Relaxed structures: amorphous Si30Ga26Zn25W19 oxide

A learned potential made each cell by melting and quenching, and DFT then relaxed it at 0 K.

A cell of the glass, with its volume free (Ga10O67Si11W7Zn9), relaxed in r2SCAN+rVV10:
104
Lattice="11.3867 0 0 0 11.3867 0 0 0 11.3867" pbc="T T T"
O 1.025 8.445 0.075
O 6.209 1.786 0.173
O 4.078 11.283 0.169
O 2.321 2.406 0.287
O 3.796 7.528 0.274
W 5.24 6.088 0.395
O 9.167 5.974 0.635
O 6.364 4.75 0.693
O 6.324 7.341 0.983
W 3.197 3.668 1.152
Si 11.366 0.804 1.399
O 6.337 10.551 1.486
O 10.287 10.981 1.548
O 1.49 0.157 1.575
Zn 6.389 3.049 1.618
W 8.417 10.79 1.567
Zn 3.678 8.549 1.83
O 4.17 5.57 2.018
O 4.437 2.81 2.056
O 1.818 4.452 2.248
W 9.557 6.081 2.394
O 8.158 0.922 2.459
O 11.093 1.962 2.503
O 8.378 9.236 2.467
O 10.835 7.296 2.611
Zn 6.945 8.002 2.728
Zn 9.259 2.531 2.845
O 10.178 4.486 2.842
O 2.194 7.673 2.836
O 3.381 10.227 3.002
O 7.519 3.544 3.064
Ga 2.666 5.93 3.065
Si 1.966 11.069 3.088
O 5.214 8.584 3.203
O 8.121 6.513 3.314
Zn 0.638 3.391 3.535
Ga 0.655 8.349 3.603
O 0.814 10.143 3.678
O 2.247 1.007 3.931
Si 4.506 9.686 4.143
O 6.123 2.009 4.616
Si 7.311 3.077 4.614
O 5.264 10.952 4.729
O 2.213 3.387 4.849
O 8.833 2.459 4.926
O 2.46 6.001 4.92
O 11.236 4.142 5.228
O 5.456 6.068 5.19
O 11.26 8.033 5.232
Si 2.43 1.859 5.327
O 3.834 8.8 5.338
Si 5.381 0.955 5.603
Ga 3.927 6.94 5.553
O 7.133 4.212 5.749
O 3.902 1.543 5.894
Ga 9.87 3.384 6.088
Ga 1.418 4.813 6.061
O 1.232 1.456 6.341
Si 6.069 5.24 6.454
O 6.26 0.762 6.907
O 1.959 8.269 6.92
W 0.131 8.215 7.032
O 0.263 6.16 7.103
O 0.046 10.052 7.2
O 2.926 10.658 7.212
O 4.976 4.504 7.391
O 4.042 7.096 7.415
O 5.399 9.482 7.42
Ga 1.265 0.044 7.451
O 6.923 6.213 7.463
W 3.674 9.052 7.598
O 9.433 3.947 7.698
O 2.177 4.417 7.688
O 9.727 7.815 7.679
Zn 9.737 5.864 7.93
Ga 6.722 10.739 7.944
O 8.444 10.376 8.116
Ga 3.668 5.409 8.311
O 10.349 1.25 8.743
Zn 0.912 5.423 8.902
Si 6.861 6.603 9.046
O 0.592 8.128 9.043
Ga 8.756 8.863 9.019
O 1.431 0.588 9.285
Zn 9.43 2.76 9.265
O 7.089 8.148 9.298
O 3.344 9.007 9.346
O 8.124 5.742 9.623
O 2.543 6.113 9.632
O 5.93 11.081 9.595
Si 11.243 0.549 9.844
O 10.641 5.401 9.818
O 5.481 6.156 9.85
O 11.045 10.39 10.18
Ga 2.402 7.748 10.423
Si 11.25 8.783 10.365
O 9.721 8.302 10.505
Si 9.262 5.116 10.607
Zn 2.538 0.654 10.857
O 9 3.565 10.894
O 3.913 4.503 11.139
O 8.054 11.029 11.204
W 5.867 0.07 11.341
O 11.25 1.354 11.271

A cell of the glass, with its volume free (Ga8O64Si11W7Zn9), relaxed in r2SCAN+rVV10:
99
Lattice="11.073 0 0 0 11.073 0 0 0 11.073" pbc="T T T"
O 7.499 2.941 0.12
W 8.864 4.232 0.068
O 2.798 8.35 0.074
Zn 2.151 2.069 0.151
O 0.214 1.464 0.339
Si 6.654 6.823 0.495
W 3.24 9.924 0.79
O 6.744 0.57 0.935
O 5.015 2.56 0.948
W 9.545 8.502 0.928
O 7.178 5.344 1.038
O 7.812 7.859 1.025
O 3.067 5.449 1.147
O 9.791 10.287 1.141
Si 6.546 2.139 1.273
O 5.256 7.124 1.285
O 10.833 7.46 1.328
Ga 0.21 0.113 1.586
O 9.695 4.36 1.557
O 1.631 10.098 1.738
O 2.336 2.524 2.149
Si 4.161 6.262 2.078
Zn 3.957 3.474 2.199
O 4.217 9.851 2.304
O 6.937 2.791 2.695
Ga 6.823 4.606 2.754
O 4.956 5.024 2.859
O 9.272 8.693 3.02
O 0.433 0.937 3.213
O 3.295 7.147 3.156
Si 1.822 1.796 3.507
O 8.124 5.274 3.888
Zn 3.949 10.283 4.072
O 9.242 0.108 4.177
O 2.998 0.972 4.224
O 6.371 7.317 4.397
O 1.051 2.77 4.54
O 9.22 2.907 4.49
W 9.267 9.441 4.624
Ga 10.35 1.523 4.693
Si 9.267 4.443 4.793
O 10.764 5.127 4.803
O 2.592 5.107 4.883
W 2.746 6.897 4.937
O 10.897 9.457 5.34
O 7.528 9.596 5.291
O 9.049 7.446 5.421
O 3.035 9.049 5.434
O 5.219 10.964 5.401
W 7.392 6.495 5.52
O 6.145 4.883 5.551
O 1.139 7.243 5.635
Ga 1.153 4.163 5.681
Zn 3.714 0.999 6.103
O 4.126 6.876 6.072
O 8.787 5.052 6.261
Si 6.517 10.471 6.25
O 10.811 1.287 6.448
O 4.847 2.481 6.424
Ga 10.463 6.328 6.405
Zn 1.343 9.618 6.539
Ga 4.277 8.631 6.815
O 2.145 0.309 7.019
W 5.296 4.084 6.964
O 7.347 0.505 7.055
O 1.83 2.933 7.135
O 0.69 5.155 7.221
O 6.873 6.861 7.188
Si 1.052 1.484 7.347
O 5.892 9.344 7.265
O 3.751 4.733 7.6
O 9.404 9.696 7.789
O 9.818 7.101 7.997
O 6.413 3.91 8.31
O 0.789 8.775 8.304
Ga 1.993 4.468 8.376
O 3.802 8.48 8.52
Ga 8.273 10.956 8.501
Si 10.259 8.581 8.551
Zn 7.977 6.592 8.744
O 0.644 1.514 8.916
Zn 2.207 7.899 9.345
Zn 5.578 8.73 9.319
O 5.645 1.259 9.647
O 2.304 5.968 9.592
O 9.229 0.859 9.685
O 7.145 10.131 9.73
Si 10.516 1.702 9.982
Zn 5.447 3.092 9.978
O 6.525 7.125 9.992
O 10.055 3.286 10.067
O 9.832 8.543 10.15
O 2.376 3.645 10.166
O 8.913 5.737 10.2
O 4.752 4.825 10.359
Si 6.115 0.035 10.559
Si 3.203 5.042 10.609
O 2.886 0.367 10.946
O 4.989 9.947 10.869

A cell of the glass, with its volume free (Ga10O65Si10W7Zn9), relaxed in r2SCAN+rVV10:
101
Lattice="11.2763 0 0 0 11.2763 0 0 0 11.2763" pbc="T T T"
O 7.162 3.629 0.009
Si 2.218 9.881 0.146
Ga 7.053 7.321 0.23
O 10.847 5.286 0.416
Ga 3.867 6.217 0.402
O 7.802 9.024 0.806
W 7.925 2.272 0.945
O 3.207 10.824 1.027
Zn 5.303 11.274 1.04
O 4.545 4.624 1.108
O 1.39 8.87 1.146
O 9.913 7.648 1.228
Si 9.415 9.195 1.214
O 9.447 2.835 1.606
O 3.147 7.051 1.877
O 6.939 1.166 2.007
O 6.883 6.554 1.955
Zn 10.634 4.455 2.107
O 1.115 0.642 2.204
O 3.322 2.381 2.311
O 9.676 10.046 2.488
W 2.845 0.712 2.63
O 6.798 3.733 2.63
W 1.75 7.856 2.715
O 0.573 6.621 2.841
O 4.746 11.139 2.853
Zn 4.569 3.766 2.97
O 9.208 5.376 3.041
W 7.465 5.324 3.135
Zn 11.103 10.91 3.275
O 0.211 3.626 3.559
Ga 6.095 0.763 3.675
O 1.176 9.396 3.746
O 2.855 7.603 4.307
O 2.707 0.457 4.373
O 5.156 2.256 4.385
O 3.685 4.806 4.358
O 10.803 1.008 4.635
O 7.486 0.369 4.692
O 9.104 3.11 4.779
O 6.904 5.618 4.793
W 10.966 2.742 5
Si 3.233 6.236 5.064
Zn 2.24 9.965 5.181
Ga 8.102 1.801 5.537
O 1.429 2.596 5.638
O 1.905 5.595 5.776
Ga 2.708 3.829 5.86
Si 5.273 2.145 6.015
O 4.389 6.592 6.12
O 5.185 0.547 6.384
O 6.728 2.854 6.365
O 5.547 9.029 6.45
Zn 7.102 4.838 6.569
O 4.164 3.065 6.747
O 10.62 3.761 6.727
O 3.133 10.038 6.736
O 9.059 1.21 7.017
Si 4.677 10.354 6.955
Si 5.268 7.541 7.084
Zn 0.845 5.568 7.377
O 6.61 6.666 7.396
O 2.212 4.114 7.808
O 8.547 5.128 7.852
O 1.032 7.436 7.93
O 9.572 7.684 7.931
Si 9.852 4.174 8.127
O 4.408 7.712 8.46
Ga 8.069 6.904 8.587
Si 10.958 8.023 8.638
O 5.018 10.397 8.554
W 8.676 1.172 8.758
O 3.68 1.433 8.815
O 6.862 1.514 8.814
O 11.186 9.617 8.767
O 11.019 4.989 8.904
O 8.353 10.625 8.87
O 9.256 2.968 9.029
W 3.241 3.163 8.965
Zn 2.557 7.537 9.118
Ga 5.346 0.688 9.534
O 10.438 0.759 9.47
O 4.733 4.044 9.501
O 7.055 8.233 9.631
Ga 5.023 8.849 9.857
Si 10.965 10.624 10.005
O 10.988 7.421 10.167
O 2.148 3.222 10.35
Zn 1.022 4.902 10.419
O 2.572 6.059 10.389
O 3.124 9.059 10.358
Ga 7.713 9.86 10.359
O 8.536 6.412 10.626
O 1.106 10.816 10.735
O 5.931 10.405 10.757
O 8.327 1.095 10.951
O 9.858 9.935 11.049
O 5.134 1.645 11.155
Ga 5.302 3.471 11.199
Si 10.068 6.638 11.239
O 5.226 7.388 11.17

A cell of the glass, with its volume free (Ga10O64Si11W6Zn9), relaxed in r2SCAN+rVV10:
100
Lattice="11.1165 0 0 0 11.1165 0 0 0 11.1165" pbc="T T T"
O 4.573 5.528 0.066
O 7.745 9.282 0.141
W 4.892 0.963 0.428
O 9.024 3.231 0.398
Si 7.336 7.761 0.444
O 3.252 7.878 0.38
O 6.148 2.514 0.496
Si 2.938 9.49 0.524
O 4.331 10.296 0.736
Ga 10.522 4.361 0.935
O 5.777 7.708 0.884
O 10.449 9.475 0.927
Si 4.41 6.865 0.986
O 0.359 0.819 1.269
Zn 5.163 4.046 1.293
O 8.084 1.06 1.603
O 0.769 3.397 1.567
O 8.247 7.16 1.639
O 1.862 9.777 1.697
O 6.695 5.087 1.762
Si 0.369 10.41 1.779
O 4.541 1.432 2.147
Si 0.567 2.043 2.38
O 9.872 5.325 2.375
O 3.872 6.546 2.435
Zn 9.373 8.479 2.427
O 3.818 3.988 2.726
W 8.04 5.315 2.899
O 8.044 9.955 2.947
Ga 9.069 0.55 3.138
O 10.74 10.456 3.248
O 1.813 1.657 3.318
O 10.277 2.024 3.251
Ga 3.485 2.29 3.406
Si 3.299 5.404 3.468
O 8.076 3.695 3.589
O 1.73 5.464 3.629
O 5.539 8.435 3.734
Zn 0.015 6.043 4.03
O 10.061 7.768 4.099
W 6.586 9.847 4.125
O 7.58 6.337 4.286
O 5.546 0.082 4.368
O 8.234 0.813 4.757
Zn 9.558 3.066 4.815
O 4.22 5.674 4.773
Zn 10.768 9.442 4.893
Ga 4.53 7.452 5.003
O 2.939 8.399 5.052
O 3.882 2.458 5.191
O 10.222 4.851 5.266
Zn 8.478 7.728 5.346
O 7.334 9.307 5.642
Si 8.809 0.583 6.264
O 7.885 3.853 6.321
O 0.572 8.636 6.328
O 9.656 10.319 6.314
Si 2.091 8.103 6.372
O 9.888 1.832 6.465
O 1.552 2.55 6.609
O 5.351 7.762 6.607
Ga 9.295 5.222 6.744
O 2.1 6.499 6.656
W 3.317 2.706 6.885
O 8.795 6.967 7.093
O 7.639 0.759 7.394
O 5.412 2.866 7.352
Ga 0.196 1.741 7.689
O 2.708 8.817 7.715
W 6.963 3.566 7.845
O 3.122 4.351 7.774
Zn 10.838 9.688 7.775
O 3.455 1.314 7.935
Si 1.987 5.545 7.946
Si 5.424 8.665 7.903
O 0.471 4.967 7.954
O 4.924 10.234 8
O 0.811 0.093 8.107
O 6.396 5.163 8.298
O 9.136 4.525 8.442
O 7.005 9.03 8.358
Zn 2.683 10.723 8.364
Ga 6.57 10.947 8.528
Ga 8.36 7.769 8.687
Si 10.618 4.293 9.111
O 10.995 2.732 9.179
O 4.804 7.809 9.17
O 9.762 8.89 9.174
O 2.251 6.333 9.316
O 7.472 2.661 9.356
Ga 2.943 7.977 9.388
Zn 5.672 6.13 9.72
O 7.524 6.904 10.146
O 2.402 9.688 10.123
O 6.317 0.463 10.294
O 9.025 0.6 10.267
O 10.771 5.138 10.468
Ga 9.319 9.922 10.634
O 3.592 1.59 10.652
W 7.976 1.863 11.101

A cell of the glass, with its volume free (Ga8O64Si11W7Zn9), relaxed in r2SCAN+rVV10:
99
Lattice="11.1129 0 0 0 11.1129 0 0 0 11.1129" pbc="T T T"
O 0.684 5.895 0.123
O 5.172 2.407 0.264
O 2.812 7.646 0.512
Ga 0.57 7.607 0.749
O 0.922 0.593 0.775
Zn 0.37 4.226 1.121
Si 5.813 6.3 1.165
O 7.43 6.5 1.178
Si 8.34 7.871 1.238
O 7.447 2.962 1.287
O 4.339 10.067 1.402
Si 5.86 3.192 1.472
O 5.505 4.761 1.541
O 9.855 7.367 1.618
O 10.171 10.182 1.705
O 9.675 4.359 1.884
Ga 3.674 8.466 1.972
O 1.072 8.729 2.129
O 9.614 1.668 2.168
Si 8.778 3.044 2.193
O 5.234 7.365 2.253
O 7.71 8.894 2.34
Zn 0.441 1.549 2.404
Zn 8.475 10.829 2.465
O 1.265 3.311 2.592
O 5.308 2.519 2.858
Zn 9.474 5.967 3.016
W 0.135 9.746 3.336
O 7.038 0.598 3.353
O 0.455 5.707 3.467
O 1.057 0.114 3.607
O 2.935 8.065 3.57
O 8.231 3.303 3.732
Zn 6.727 7.934 3.725
Si 0.906 4.198 3.904
O 9.526 10.192 4.08
O 4.058 5.712 4.216
O 7.989 6.467 4.204
W 5.738 1.344 4.272
O 10.753 3.5 4.699
Si 3.78 7.271 4.668
Zn 1.082 6.924 4.829
O 0.375 8.677 4.757
O 4.869 10.966 4.796
Si 9.163 3.176 5.043
O 5.139 8.144 4.987
O 4.226 2.593 5.101
O 2.007 4.212 5.117
W 4.14 4.328 5.52
O 9.239 1.676 5.603
O 6.611 1.902 5.726
O 5.886 4.743 5.751
Ga 7.577 5.578 5.776
Ga 9.038 10.063 5.826
O 2.734 7.043 5.91
O 7.228 9.517 5.858
O 8.685 4.187 6.169
O 10.857 5.94 6.18
W 5.094 9.689 6.432
Zn 0.615 4.018 6.634
O 9.452 8.454 6.724
O 3.365 9.599 6.77
O 10.003 10.946 7.074
Si 9.627 1.382 7.182
O 3.661 4.459 7.191
O 7.954 6.61 7.262
Ga 7.454 8.367 7.439
O 5.596 11.111 7.424
O 10.874 2.409 7.544
W 10.224 6.998 7.473
Ga 6.63 1.524 7.576
Zn 2.481 8.053 7.564
O 5.56 8.365 7.563
O 0.607 7.788 7.982
O 8.324 1.678 8.112
O 1.129 4.636 8.37
O 5.378 2.508 8.524
O 7.788 9.677 8.66
O 2.51 2.034 8.937
Zn 2.923 5.116 8.851
O 9.786 6.11 9.016
O 3.19 6.998 9.028
Ga 0.698 2.246 9.17
O 0.116 0.493 9.447
Ga 11.102 5.057 9.739
W 4.115 2.321 9.793
O 4.396 9.065 10.058
O 3.597 3.992 10.241
Si 7.815 9.934 10.226
O 4.068 0.488 10.299
Si 3.875 7.567 10.369
O 11.1 3.345 10.485
O 0.283 9.04 10.637
O 8.985 10.99 10.707
O 5.141 6.643 10.832
O 8.266 8.517 10.882
O 6.436 10.518 10.863
Si 4.814 10.335 10.993
W 10.847 10.722 10.978

A cell of the glass, with its volume free (Ga10O67Si11W7Zn9), relaxed in r2SCAN+rVV10:
104
Lattice="11.4948 0 0 0 11.4948 0 0 0 11.4948" pbc="T T T"
Zn 6.374 4.635 0.186
O 10.391 5.697 0.311
O 3.803 5.278 0.352
O 4.985 7.648 0.364
O 4.784 10.437 0.354
O 3.11 0.963 0.524
Zn 9.557 2.753 0.497
O 9.663 9.861 0.923
O 2.228 7.302 1.25
O 1.852 10.17 1.171
O 0.774 4.541 1.346
Ga 6.391 10.226 1.294
O 7.742 0.01 1.401
Zn 2.564 4.26 1.38
O 10.296 1.091 1.546
O 5.435 1.724 1.752
Si 3.86 1.414 1.89
O 6.361 4.394 2.08
O 9.509 3.724 2.179
O 6.93 8.611 2.17
W 9.401 11.261 2.219
O 3.342 2.907 2.411
Zn 10.743 5.338 2.434
Ga 2.231 8.78 2.39
O 8.388 6.261 2.611
Ga 8.023 4.392 2.843
O 3.497 0.314 3.037
Ga 5.032 3.559 3.032
O 3.896 9.12 2.951
O 10.831 7.21 3.113
O 5.875 10.745 3.1
Zn 6.671 1.039 3.181
O 10.471 10.162 3.266
W 7.563 7.576 3.454
Si 4.341 10.522 3.605
O 8.519 0.436 3.792
O 1.216 8.971 3.879
O 4.381 4.935 4.094
O 5.881 2.483 4.25
W 10.984 8.59 4.272
O 11.149 4.778 4.372
O 8.819 8.397 4.398
O 6.275 6.871 4.475
O 8.295 4.54 4.686
O 4.226 10.566 5.202
O 2.067 5.431 5.292
Si 3.541 4.819 5.444
Zn 8.45 0.579 5.707
O 0.059 7.159 5.671
O 10.753 9.501 5.83
O 9.307 2.41 5.942
O 3.492 3.206 5.895
W 0.279 5.265 5.918
Ga 5.438 2.516 6.024
Ga 6.069 5.988 6.106
O 3.082 8.377 6.297
O 6.727 1.159 6.383
W 8.57 3.919 6.364
O 6.616 4.201 6.452
Si 4.112 9.564 6.489
O 0.735 3.668 6.716
O 4.37 5.543 6.688
O 9.932 5.03 6.772
O 5.622 9.035 6.753
Zn 1.388 8.081 6.985
O 7.187 6.959 7.118
Ga 2.251 2.793 7.303
Zn 10.873 10.562 7.383
O 9.21 11.439 7.419
O 1.866 1.069 7.581
O 3.69 10.566 7.723
O 1.13 6.203 7.773
Si 6.617 8.309 7.805
O 5.008 2.434 7.894
O 1.088 10.009 7.875
O 7.84 9.329 8.123
Ga 6.631 1.602 8.18
O 7.983 3.031 8.237
Si 2.251 11.123 8.185
Zn 4.747 4.331 8.436
O 2.75 4.127 8.574
Si 8.31 10.788 8.636
Si 1.943 5.51 8.986
O 7.106 0.214 9.172
O 5.825 7.939 9.161
O 8.793 5.23 9.289
Si 7.779 4.02 9.568
O 3.12 6.524 9.568
O 6.173 4.48 9.679
O 2.343 11.286 9.825
O 9.354 10.577 9.875
O 1.057 5.297 10.309
O 9.461 8.052 10.4
Ga 9.089 6.316 10.722
O 2.992 8.856 10.745
O 10.993 3.208 10.838
Ga 6.528 7.787 10.793
O 7.928 3.293 11.015
Si 9.007 9.448 11.002
O 7.344 9.41 11.238
Si 0.031 4.599 11.368
W 3.4 7.029 11.369
W 3.039 10.622 11.388
O 7.385 6.353 11.482
